Relaxed structures: La0.5Bi0.5GaO3/NaSbO3 on La0.5Y0.5GaO3(001)

Each layer is strained to the substrate's lattice, and an alloy is one ordered cell. In a superlattice, the layers' middles were held while the interfaces relaxed.

Bulk NaSbO3, strained in its (001) plane, started from a⁻a⁻c⁺ tilts (NaSbO3), relaxed in r2SCAN:
{"group": "Pnma", "cell": {"a": 5.441, "b": 7.672, "c": 5.441}, "sites": [["Na", "4c", 0.037, 0.75, 0.4929], ["O", "4c", 0.0228, 0.25, 0.0875], ["O", "8d", 0.2059, 0.0449, 0.7043], ["Sb", "4a", 0, 0, 0]]}

Bulk NaSbO3, strained in its (001) plane, started from a⁻a⁻c⁻ tilts (NaSbO3), relaxed in r2SCAN:
{"group": "C2/c", "cell": {"a": 9.437, "b": 5.441, "c": 5.441, "beta": 125.21}, "sites": [["Na", "4e", 0, 0.2506, 0.75], ["O", "4e", 0, 0.3308, 0.25], ["O", "8f", 0.2097, 0.0421, 0.1676], ["Sb", "4d", 0.25, 0.25, 0.5]]}

A superlattice of the two layers (6 Bi, 11 Ga, 5 La, 13 Na, 72 O and 13 Sb atoms), relaxed in r2SCAN:
120
Lattice="5.441 0 0 0 5.441 0 0 0 46.595" pbc="T T T"
O 3.905 1.249 0.379
O 4.261 3.935 0.402
O 2.331 2.763 1.95
O 0.33 0.165 1.967
Bi 5.427 2.439 1.957
La 2.752 5.318 2.038
O 3.896 1.2 3.706
O 4.245 3.925 3.668
Ga 5.439 5.439 3.943
Ga 2.737 2.744 3.984
O 1.563 4.284 4.197
O 1.196 1.552 4.251
La 2.678 0.164 5.918
O 3.151 2.707 5.931
Bi 0.007 2.945 5.91
O 5.1 5.304 5.918
O 1.14 1.579 7.555
O 1.588 4.303 7.628
Ga 0 0 7.877
Ga 2.72 2.72 7.877
O 3.853 1.138 8.126
O 4.301 3.862 8.199
O 0.352 0.141 9.846
Bi 5.437 2.504 9.846
O 2.291 2.739 9.846
La 2.771 5.274 9.846
O 4.301 3.862 11.493
O 3.853 1.138 11.566
Ga 0 0 11.815
Ga 2.72 2.72 11.815
O 1.14 1.579 12.137
O 1.588 4.303 12.064
La 2.67 0.167 13.784
O 3.15 2.702 13.784
Bi 0.004 2.937 13.784
O 5.089 5.3 13.784
O 1.126 1.588 15.451
O 1.58 4.302 15.486
Ga 5.431 5.424 15.743
Ga 2.726 2.729 15.752
O 3.843 1.133 16.006
O 4.287 3.871 16.046
O 0.352 0.13 17.701
Bi 0.02 2.452 17.681
O 2.317 2.772 17.71
La 2.764 5.271 17.738
O 3.904 1.191 19.352
O 4.313 3.855 19.461
Ga 0 0.042 19.692
Ga 2.719 2.696 19.693
O 1.107 1.608 19.849
O 1.513 4.252 19.979
Bi 0.051 3.001 21.323
Na 2.687 0.173 21.481
O 3.13 2.588 21.673
O 5.009 5.339 21.685
O 1.602 4.303 23.205
O 1.123 1.596 23.267
Sb 5.436 0.005 23.601
Sb 2.744 2.71 23.594
O 4.348 3.829 23.94
O 3.848 1.125 23.985
O 0.498 0.115 25.508
Na 5.413 2.516 25.523
O 2.246 2.862 25.503
Na 2.767 5.235 25.524
O 3.842 1.127 27.074
O 4.332 3.847 27.074
Sb 0.006 0.001 27.423
Sb 2.726 2.723 27.421
O 1.116 1.604 27.76
O 1.615 4.323 27.77
Na 2.685 0.203 29.344
O 3.202 2.595 29.335
Na 0.042 2.923 29.34
O 4.965 5.318 29.335
O 1.112 1.6 30.907
O 1.609 4.321 30.907
Sb 0 0 31.251
Sb 2.72 2.72 31.251
O 3.832 1.12 31.595
O 4.329 3.841 31.595
O 0.476 0.124 33.169
Na 5.402 2.519 33.169
O 2.244 2.845 33.169
Na 2.759 5.24 33.169
O 3.832 1.12 34.743
O 4.329 3.841 34.743
Sb 0 0 35.087
Sb 2.72 2.72 35.087
O 1.112 1.6 35.431
O 1.609 4.321 35.431
Na 2.682 0.201 37.005
O 3.197 2.596 37.005
Na 0.039 2.922 37.005
O 4.965 5.317 37.005
O 1.11 1.591 38.568
O 1.602 4.314 38.567
Sb 2.714 2.716 38.915
Sb 5.438 5.435 38.926
O 3.828 1.117 39.262
O 4.322 3.836 39.262
O 0.475 0.117 40.844
Na 5.388 2.502 40.831
O 2.217 2.838 40.818
Na 2.755 5.231 40.83
O 3.825 1.115 42.387
O 4.314 3.828 42.382
Sb 2.712 2.707 42.718
Sb 5.428 5.426 42.769
O 1.122 1.582 43.11
O 1.603 4.292 43.102
Na 2.698 0.172 44.637
O 3.193 2.579 44.644
Na 0.028 2.911 44.662
O 4.976 5.301 44.652
O 1.062 1.705 46.433
O 1.677 4.426 46.402
Ga 0.017 0 46.463
Sb 2.709 2.771 46.514
